Relaxed point defects in ThPbI6 (P-31c)

Each is one defect in a periodic cell, named by the atoms that it adds and removes. Nearby atoms may have rearranged, and its site needn't be the most stable one. Unless it was free, the lattice is the bulk crystal's, which may come from another functional.

One interstitial H atom (HI36Pb6Th6, charge +1), relaxed in r2SCAN+rVV10:
49
Lattice="11.4359 6.6025 0 0 13.2051 0 0 0 14.1006" pbc="T T T"
I 1.135 6.595 1.742
I 5.27 8.84 1.726
I 4.933 13.256 1.742
I 5.1 4.272 1.775
I 8.796 6.658 1.769
I 1.28 10.811 1.76
I 8.958 10.854 1.787
I 9 15.478 1.805
I 1.417 2.198 1.939
H 1.902 1.206 3.396
Th 3.859 10.923 3.408
Th 7.625 4.42 3.522
Th 11.359 11.163 3.653
I 2.559 13.379 5.02
I 6.492 6.707 5.24
I 10.047 8.902 5.237
I 2.497 4.298 5.278
I 2.437 8.942 5.255
I 6.281 10.927 5.265
I 10.255 13.396 5.34
I 6.211 15.526 5.264
I 10.153 17.513 5.264
Pb 3.853 6.644 7.054
Pb 11.33 6.625 7.132
Pb 7.538 13.26 7.109
I 4.818 13.137 8.749
I 1.148 6.532 8.814
I 8.705 6.518 8.814
I 5.058 8.973 8.847
I 8.972 10.935 8.831
I 1.223 2.367 8.853
I 5.143 4.335 8.873
I 1.326 10.94 8.857
I 8.864 15.563 8.856
Th 3.761 2.185 10.571
Th 7.599 8.819 10.569
Th 11.421 15.357 10.551
I 6.481 6.512 12.276
I 2.496 8.928 12.298
I 10.138 8.889 12.303
I 6.23 10.925 12.313
I 2.661 13.1 12.296
I 10.283 13.098 12.29
I 6.302 15.492 12.288
I 9.948 17.461 12.304
I 2.369 4.246 12.391
Pb 3.833 6.567 14.03
Pb 11.364 19.639 13.965
Pb 7.642 13.209 14.082

One interstitial H atom (HI36Pb6Th6, charge -1), loosely relaxed in r2SCAN+rVV10:
49
Lattice="11.4359 6.6025 0 0 13.2051 0 0 0 14.1006" pbc="T T T"
Pb 0.002 0.105 0.044
Pb 3.845 6.559 0.022
Pb 7.745 13.039 0.146
I 1.264 6.735 1.637
I 1.336 2.373 1.749
I 8.753 10.527 1.662
I 5.104 4.214 1.807
I 8.726 6.591 1.78
I 5.156 8.873 1.803
I 1.286 10.922 1.79
I 4.972 13.253 1.775
I 9.034 15.484 1.827
H 10.215 12.791 2.678
Th 11.253 11.212 3.414
Th 3.808 11.019 3.526
Th 7.626 17.564 3.549
I 2.467 4.375 5.161
I 2.417 8.889 5.242
I 9.984 8.936 5.213
I 2.682 13.305 5.233
I 6.471 6.647 5.256
I 6.332 10.883 5.267
I 6.217 15.474 5.294
I 10.156 17.496 5.291
I 10.358 13.275 5.591
Pb 3.775 6.549 6.994
Pb 11.401 6.735 6.971
Pb 7.643 13.204 7.089
I 1.299 2.372 8.833
I 8.787 6.555 8.789
I 5.103 8.931 8.819
I 1.306 10.959 8.829
I 5.186 4.318 8.855
I 1.209 6.561 8.934
I 9.025 10.931 8.866
I 4.893 13.126 8.855
I 8.886 15.539 8.901
Th 0.012 8.832 10.609
Th 7.614 8.791 10.56
Th 3.823 15.392 10.603
I 10.186 8.946 12.238
I 2.431 4.317 12.311
I 6.591 6.494 12.255
I 2.555 8.938 12.32
I 6.254 10.924 12.314
I 2.625 13.137 12.324
I 10.299 13.132 12.298
I 6.312 15.431 12.362
I 10.077 17.508 12.383
